Relaxed structures from a DFT study of the ligand transfer F* + HI → I* + HF, which hands I to a top Ga atom (originally bonded to 3 F and 2 O) on fluorinated β-Ga2O3(010), with 11.6 F per nm²

They can include metastable forms and reference structures, such as a clean host or a free molecule. Learned potentials proposed many of the starting structures, and made any amorphous part.

A slab (F32Ga48HIO56), relaxed in r2SCAN+rVV10 with the first 48 atoms held:
138
Lattice="11.595 0 0 -2.9132 11.8541 0 0 0 25" pbc="T T F"
F 0.421 1.846 6.002
F 6.207 1.847 6.006
F 2.45 10.017 6.001
F 8.243 10.016 6
F 1.438 5.93 6.186
F 7.235 5.929 6.186
F 4.337 5.929 6.371
F 10.134 5.93 6.371
Ga 0.072 5.023 7.224
Ga 5.868 5.022 7.224
Ga 2.802 6.839 7.224
Ga 8.6 6.838 7.224
F 1.545 0.019 7.572
F 7.342 0.02 7.572
Ga 1.18 1.976 7.566
Ga 6.975 1.976 7.567
O 1.456 3.825 7.609
F 4.438 3.794 7.647
O 7.253 3.825 7.608
F 10.237 3.793 7.646
O 1.418 8.035 7.608
O 7.216 8.034 7.609
F -1.565 8.067 7.646
F 4.232 8.066 7.645
Ga 1.692 9.885 7.566
Ga 7.489 9.884 7.566
F 1.327 11.842 7.574
F 7.126 11.844 7.573
O 0.003 5.939 8.832
O 2.871 5.923 8.832
O 5.801 5.938 8.832
O 8.669 5.922 8.832
O 2.711 2.022 8.922
O 8.508 2.022 8.923
Ga 2.882 4.02 8.894
Ga 8.68 4.019 8.893
Ga -0.009 7.841 8.893
Ga 5.79 7.84 8.894
O 0.161 9.838 8.921
O 5.959 9.839 8.92
Ga 4.268 1.071 9.055
Ga 10.066 1.071 9.054
O 0.104 1.823 9.086
O 5.9 1.823 9.087
O 2.77 10.037 9.085
O 8.567 10.038 9.085
Ga -1.396 10.79 9.053
Ga 4.402 10.79 9.053
Ga -0.032 4.844 10.314
Ga 5.759 4.857 10.336
Ga 2.906 7.009 10.325
Ga 8.706 7.012 10.321
O 4.154 3.977 10.383
O 9.955 3.967 10.37
O -1.288 7.897 10.372
O 4.516 7.883 10.377
O 1.539 3.849 10.471
O 7.335 3.851 10.47
O 1.334 8.014 10.469
O 7.133 8.01 10.472
O 4.267 0.06 10.588
O 10.061 0.061 10.589
Ga 1.345 1.861 10.561
Ga 7.138 1.856 10.559
Ga 1.533 10.003 10.561
Ga 7.331 10.003 10.563
O -1.39 11.801 10.586
O 4.408 11.798 10.588
O 0.055 5.877 11.849
Ga 2.991 4.079 11.916
Ga 8.775 4.079 11.878
O 5.862 5.86 11.891
O 2.8 5.994 11.868
O 8.607 5.99 11.864
Ga -0.117 7.788 11.888
Ga 5.688 7.774 11.895
O 2.794 2.081 11.981
O 8.588 2.085 11.988
O 0.084 9.777 11.986
O 5.885 9.772 11.984
Ga 4.366 1.083 12.13
Ga 10.166 1.085 12.127
O 0.174 1.963 12.079
O 5.97 1.964 12.076
O 2.706 9.896 12.078
O 8.505 9.904 12.08
Ga -1.486 10.784 12.131
Ga 4.313 10.773 12.128
O 10.02 4.106 13.348
O 4.185 4.126 13.406
Ga 0.063 4.849 13.365
Ga 5.822 4.846 13.44
Ga 2.821 6.996 13.404
Ga 8.612 6.996 13.399
O -1.354 7.755 13.369
O 4.45 7.757 13.369
O 1.612 3.908 13.517
O 7.404 3.913 13.541
O 1.262 7.951 13.537
O 7.068 7.961 13.535
O 1.463 0.021 13.621
O 7.272 0.008 13.619
Ga 1.465 1.925 13.557
Ga 7.252 1.91 13.554
Ga 1.43 9.947 13.558
Ga 7.229 9.947 13.559
O 1.42 11.845 13.62
O 7.213 11.85 13.62
F -0.116 2.147 14.804
O 2.891 2.107 14.843
F 5.724 2.106 14.788
F 0.075 5.939 14.84
F 2.989 9.72 14.806
F 8.789 9.733 14.82
O 0.001 9.756 14.847
O 8.677 2.117 14.862
Ga 8.939 3.958 14.851
F 2.818 5.945 14.904
F 8.613 5.906 14.888
F 5.94 5.982 14.879
Ga -0.261 7.908 14.876
Ga 5.525 7.91 14.887
O 5.805 9.756 14.851
Ga 3.111 3.967 14.991
Ga 4.275 0.919 15.222
Ga 10.062 0.908 15.224
Ga 4.416 10.949 15.227
Ga -1.374 10.964 15.227
F 0.001 0.019 16.088
F 2.887 11.85 16.089
F 4.368 4.036 16.242
F 2.904 0.007 16.271
F 8.697 0.008 16.268
F 9.775 4.099 16.415
F -0.942 7.719 16.472
F 4.765 7.781 16.456
H -0.152 4.192 16.851
I 1.419 4.146 17.356

A slab (F32Ga48HIO56), relaxed in r2SCAN+rVV10 with the first 48 atoms held:
138
Lattice="11.595 0 0 -2.9132 11.8541 0 0 0 25" pbc="T T F"
F 0.421 1.846 6.002
F 6.207 1.847 6.006
F 2.45 10.017 6.001
F 8.243 10.016 6
F 1.438 5.93 6.186
F 7.235 5.929 6.186
F 4.337 5.929 6.371
F 10.134 5.93 6.371
Ga 0.072 5.023 7.224
Ga 5.868 5.022 7.224
Ga 2.802 6.839 7.224
Ga 8.6 6.838 7.224
F 1.545 0.019 7.572
F 7.342 0.02 7.572
Ga 1.18 1.976 7.566
Ga 6.975 1.976 7.567
O 1.456 3.825 7.609
F 4.438 3.794 7.647
O 7.253 3.825 7.608
F 10.237 3.793 7.646
O 1.418 8.035 7.608
O 7.216 8.034 7.609
F -1.565 8.067 7.646
F 4.232 8.066 7.645
Ga 1.692 9.885 7.566
Ga 7.489 9.884 7.566
F 1.327 11.842 7.574
F 7.126 11.844 7.573
O 0.003 5.939 8.832
O 2.871 5.923 8.832
O 5.801 5.938 8.832
O 8.669 5.922 8.832
O 2.711 2.022 8.922
O 8.508 2.022 8.923
Ga 2.882 4.02 8.894
Ga 8.68 4.019 8.893
Ga -0.009 7.841 8.893
Ga 5.79 7.84 8.894
O 0.161 9.838 8.921
O 5.959 9.839 8.92
Ga 4.268 1.071 9.055
Ga 10.066 1.071 9.054
O 0.104 1.823 9.086
O 5.9 1.823 9.087
O 2.77 10.037 9.085
O 8.567 10.038 9.085
Ga -1.396 10.79 9.053
Ga 4.402 10.79 9.053
Ga -0.034 4.849 10.32
Ga 5.765 4.846 10.319
Ga 2.906 7.016 10.317
Ga 8.711 7.011 10.322
O 4.159 3.968 10.372
O 9.957 3.969 10.373
O -1.283 7.897 10.374
O 4.513 7.892 10.374
O 1.54 3.848 10.47
O 7.335 3.843 10.47
O 1.338 8.023 10.47
O 7.134 8.007 10.467
O 4.265 0.076 10.61
O 10.065 0.058 10.586
Ga 1.344 1.858 10.562
Ga 7.133 1.853 10.565
Ga 1.529 10.018 10.566
Ga 7.329 10 10.558
O -1.394 11.802 10.584
O 4.411 11.797 10.585
Ga 2.988 4.077 11.885
Ga 8.783 4.069 11.889
O 0.063 5.882 11.854
O 5.863 5.862 11.863
O 2.81 5.992 11.857
O 8.607 5.983 11.858
Ga -0.107 7.8 11.893
Ga 5.691 7.775 11.887
O 2.793 2.085 11.998
O 8.591 2.082 11.98
O 0.084 9.792 11.988
O 5.883 9.767 11.98
Ga 10.162 1.079 12.127
O 5.97 1.95 12.089
O 0.17 1.964 12.078
O 2.69 9.929 12.09
O 8.503 9.886 12.074
Ga -1.494 10.78 12.123
Ga 4.313 10.775 12.125
Ga 4.362 1.071 12.186
O 4.217 4.116 13.376
O 10.02 4.116 13.368
Ga 5.859 4.849 13.394
Ga 0.049 4.88 13.387
Ga 2.809 7.026 13.376
Ga 8.615 6.986 13.395
O -1.352 7.741 13.367
O 4.457 7.737 13.364
O 1.602 3.926 13.514
O 7.418 3.906 13.528
O 7.057 7.933 13.526
O 1.248 7.958 13.515
O 1.455 0.011 13.613
Ga 1.445 1.913 13.56
Ga 7.252 1.896 13.561
Ga 7.227 9.937 13.55
Ga 1.431 9.982 13.59
O 4.376 11.849 13.616
O 7.223 11.839 13.613
O 4.33 0.038 13.729
F -0.109 2.145 14.807
F 5.726 2.135 14.803
O 8.682 2.1 14.838
O -0.004 9.744 14.841
F 2.998 9.674 14.769
O 5.821 9.729 14.85
F 8.777 9.701 14.805
O 2.838 2.144 14.87
Ga 8.94 3.948 14.881
Ga 3.088 3.992 14.853
F 0.085 5.94 14.882
F 2.762 5.946 14.859
F 5.883 5.92 14.886
F 8.581 5.913 14.881
Ga -0.269 7.901 14.879
Ga 5.535 7.883 14.88
Ga 10.066 0.902 15.221
Ga -1.401 10.934 15.212
Ga 4.448 10.92 15.22
Ga 4.245 0.986 15.368
F 3.026 11.755 16.111
F 8.665 11.849 16.074
F -0.117 11.823 16.28
F 5.839 11.839 16.266
F 9.641 4.09 16.474
F 3.771 4.212 16.467
F 4.807 7.749 16.462
F -0.995 7.762 16.462
I 4.58 2.065 17.94
H 5.059 0.639 18.559

A slab (F32Ga48HIO56), relaxed in r2SCAN+rVV10 with the first 48 atoms held:
138
Lattice="11.595 0 0 -2.9132 11.8541 0 0 0 25" pbc="T T F"
F 0.421 1.846 6.002
F 6.207 1.847 6.006
F 2.45 10.017 6.001
F 8.243 10.016 6
F 1.438 5.93 6.186
F 7.235 5.929 6.186
F 4.337 5.929 6.371
F 10.134 5.93 6.371
Ga 0.072 5.023 7.224
Ga 5.868 5.022 7.224
Ga 2.802 6.839 7.224
Ga 8.6 6.838 7.224
F 1.545 0.019 7.572
F 7.342 0.02 7.572
Ga 1.18 1.976 7.566
Ga 6.975 1.976 7.567
O 1.456 3.825 7.609
F 4.438 3.794 7.647
O 7.253 3.825 7.608
F 10.237 3.793 7.646
O 1.418 8.035 7.608
O 7.216 8.034 7.609
F -1.565 8.067 7.646
F 4.232 8.066 7.645
Ga 1.692 9.885 7.566
Ga 7.489 9.884 7.566
F 1.327 11.842 7.574
F 7.126 11.844 7.573
O 0.003 5.939 8.832
O 2.871 5.923 8.832
O 5.801 5.938 8.832
O 8.669 5.922 8.832
O 2.711 2.022 8.922
O 8.508 2.022 8.923
Ga 2.882 4.02 8.894
Ga 8.68 4.019 8.893
Ga -0.009 7.841 8.893
Ga 5.79 7.84 8.894
O 0.161 9.838 8.921
O 5.959 9.839 8.92
Ga 4.268 1.071 9.055
Ga 10.066 1.071 9.054
O 0.104 1.823 9.086
O 5.9 1.823 9.087
O 2.77 10.037 9.085
O 8.567 10.038 9.085
Ga -1.396 10.79 9.053
Ga 4.402 10.79 9.053
Ga -0.033 4.845 10.316
Ga 5.76 4.857 10.334
Ga 2.906 7.009 10.325
Ga 8.706 7.011 10.321
O 4.155 3.976 10.381
O 9.955 3.968 10.37
O -1.288 7.897 10.371
O 4.515 7.884 10.377
O 1.539 3.849 10.471
O 7.335 3.85 10.47
O 1.334 8.014 10.47
O 7.133 8.01 10.472
O 4.267 0.06 10.589
O 10.061 0.061 10.588
Ga 1.345 1.86 10.561
Ga 7.139 1.857 10.56
Ga 1.533 10.003 10.561
Ga 7.331 10.002 10.563
O -1.389 11.8 10.587
O 4.407 11.798 10.588
Ga 2.991 4.079 11.912
Ga 8.776 4.078 11.882
O 0.058 5.877 11.851
O 5.862 5.861 11.888
O 2.801 5.994 11.869
O 8.608 5.991 11.864
Ga -0.118 7.787 11.888
Ga 5.687 7.775 11.896
O 2.795 2.082 11.983
O 8.589 2.084 11.986
O 0.084 9.776 11.986
O 5.884 9.772 11.984
Ga 4.367 1.084 12.129
Ga 10.165 1.084 12.128
O 0.175 1.961 12.078
O 5.971 1.965 12.077
O 2.706 9.898 12.079
O 8.504 9.904 12.08
Ga -1.486 10.784 12.131
Ga 4.313 10.774 12.129
O 10.023 4.102 13.345
O 4.192 4.125 13.399
Ga 5.832 4.845 13.434
Ga 0.06 4.85 13.37
Ga 2.819 6.996 13.405
Ga 8.612 6.994 13.401
O -1.355 7.757 13.368
O 4.449 7.754 13.372
O 1.614 3.91 13.517
O 7.411 3.913 13.541
O 1.262 7.953 13.538
O 7.066 7.958 13.535
O 1.465 0.02 13.621
O 7.268 0.01 13.619
Ga 1.462 1.924 13.557
Ga 7.254 1.913 13.555
Ga 1.43 9.948 13.558
Ga 7.228 9.947 13.559
O 1.418 11.848 13.62
O 7.212 11.849 13.621
F -0.111 2.139 14.796
F 5.717 2.113 14.789
F 0.077 5.945 14.84
F 2.987 9.722 14.81
F 8.788 9.73 14.818
O 0.001 9.758 14.846
O 2.886 2.111 14.852
O 8.675 2.113 14.859
Ga 8.959 3.955 14.866
F 2.813 5.939 14.906
F 8.61 5.907 14.887
F 5.932 5.975 14.88
Ga -0.264 7.91 14.876
Ga 5.527 7.907 14.888
O 5.803 9.754 14.851
Ga 3.114 3.968 14.969
Ga 4.273 0.92 15.221
Ga 10.06 0.91 15.225
Ga -1.376 10.962 15.227
Ga 4.416 10.95 15.226
F 0 0.014 16.087
F 5.799 0 16.089
F 2.904 0.009 16.271
F 8.696 0.005 16.27
F 4.334 4.051 16.256
F 9.836 4.088 16.387
F -0.95 7.737 16.472
F 4.773 7.773 16.459
I 1.224 4.16 17.326
H 2.684 4.17 18.029

A slab (F31Ga48IO56), relaxed in r2SCAN+rVV10 with the first 48 atoms held:
136
Lattice="11.595 0 0 -2.9132 11.8541 0 0 0 25" pbc="T T F"
F 0.421 1.846 6.002
F 6.207 1.847 6.006
F 2.45 10.017 6.001
F 8.243 10.016 6
F 1.438 5.93 6.186
F 7.235 5.929 6.186
F 4.337 5.929 6.371
F 10.134 5.93 6.371
Ga 0.072 5.023 7.224
Ga 5.868 5.022 7.224
Ga 2.802 6.839 7.224
Ga 8.6 6.838 7.224
F 1.545 0.019 7.572
F 7.342 0.02 7.572
Ga 1.18 1.976 7.566
Ga 6.975 1.976 7.567
O 1.456 3.825 7.609
F 4.438 3.794 7.647
O 7.253 3.825 7.608
F 10.237 3.793 7.646
O 1.418 8.035 7.608
O 7.216 8.034 7.609
F -1.565 8.067 7.646
F 4.232 8.066 7.645
Ga 1.692 9.885 7.566
Ga 7.489 9.884 7.566
F 1.327 11.842 7.574
F 7.126 11.844 7.573
O 0.003 5.939 8.832
O 2.871 5.923 8.832
O 5.801 5.938 8.832
O 8.669 5.922 8.832
O 2.711 2.022 8.922
O 8.508 2.022 8.923
Ga 2.882 4.02 8.894
Ga 8.68 4.019 8.893
Ga -0.009 7.841 8.893
Ga 5.79 7.84 8.894
O 0.161 9.838 8.921
O 5.959 9.839 8.92
Ga 4.268 1.071 9.055
Ga 10.066 1.071 9.054
O 0.104 1.823 9.086
O 5.9 1.823 9.087
O 2.77 10.037 9.085
O 8.567 10.038 9.085
Ga -1.396 10.79 9.053
Ga 4.402 10.79 9.053
Ga 5.764 4.85 10.323
Ga -0.033 4.852 10.324
Ga 2.907 7.009 10.324
Ga 8.706 7.01 10.322
O 4.157 3.975 10.379
O 9.956 3.973 10.374
O -1.285 7.891 10.374
O 4.512 7.889 10.374
O 7.337 3.85 10.47
O 1.539 3.852 10.471
O 1.336 8.013 10.471
O 7.131 8.01 10.469
O 4.266 0.063 10.593
O 10.063 0.059 10.587
Ga 1.347 1.859 10.556
Ga 7.138 1.857 10.56
Ga 1.534 10.005 10.563
Ga 7.329 10.001 10.561
O -1.392 11.798 10.587
O 4.408 11.798 10.588
Ga 2.988 4.078 11.902
Ga 8.787 4.079 11.892
O 0.067 5.875 11.865
O 5.861 5.869 11.868
O 2.81 5.991 11.869
O 8.607 5.991 11.866
Ga -0.113 7.787 11.892
Ga 5.684 7.782 11.891
O 2.793 2.087 11.971
O 8.592 2.085 11.979
O 0.086 9.776 11.985
O 5.882 9.772 11.984
Ga 4.363 1.08 12.143
Ga 10.162 1.081 12.128
O 0.169 1.966 12.072
O 5.969 1.963 12.077
O 2.704 9.898 12.083
O 8.5 9.892 12.077
Ga -1.49 10.772 12.126
Ga 4.31 10.774 12.128
O 4.216 4.124 13.396
O 10.026 4.116 13.369
Ga 0.064 4.866 13.401
Ga 5.857 4.855 13.4
Ga 2.816 7.002 13.402
Ga 8.615 6.999 13.401
O 4.45 7.75 13.371
O -1.349 7.751 13.37
Ga 1.443 1.91 13.541
O 1.62 3.916 13.538
O 7.42 3.912 13.528
O 1.261 7.955 13.538
O 7.059 7.952 13.536
O 1.454 0.006 13.613
O 4.338 -0.001 13.641
O 7.268 0.008 13.617
Ga 7.256 1.91 13.55
Ga 7.228 9.947 13.561
Ga 1.431 9.954 13.567
O 7.216 11.848 13.62
F -0.106 2.142 14.804
O 2.878 2.089 14.786
F 5.715 2.13 14.783
O 8.681 2.107 14.837
F 2.99 9.722 14.815
F 8.785 9.724 14.809
O 0.003 9.757 14.849
Ga 3.137 3.943 14.92
Ga 8.946 3.956 14.883
F 0.091 5.948 14.882
F 2.793 5.93 14.892
F 5.903 5.945 14.876
F 8.589 5.917 14.881
Ga -0.27 7.909 14.886
Ga 5.532 7.907 14.883
O 5.801 9.754 14.851
Ga 10.063 0.912 15.226
Ga -1.379 10.958 15.225
Ga 4.419 10.955 15.229
Ga 4.27 0.929 15.255
F 0 0.008 16.081
F 5.812 0.007 16.092
F 2.889 0.014 16.272
F 8.701 0.007 16.268
F 9.672 4.089 16.464
F 4.794 7.741 16.457
F -1.012 7.771 16.459
I 4.049 3.911 17.247
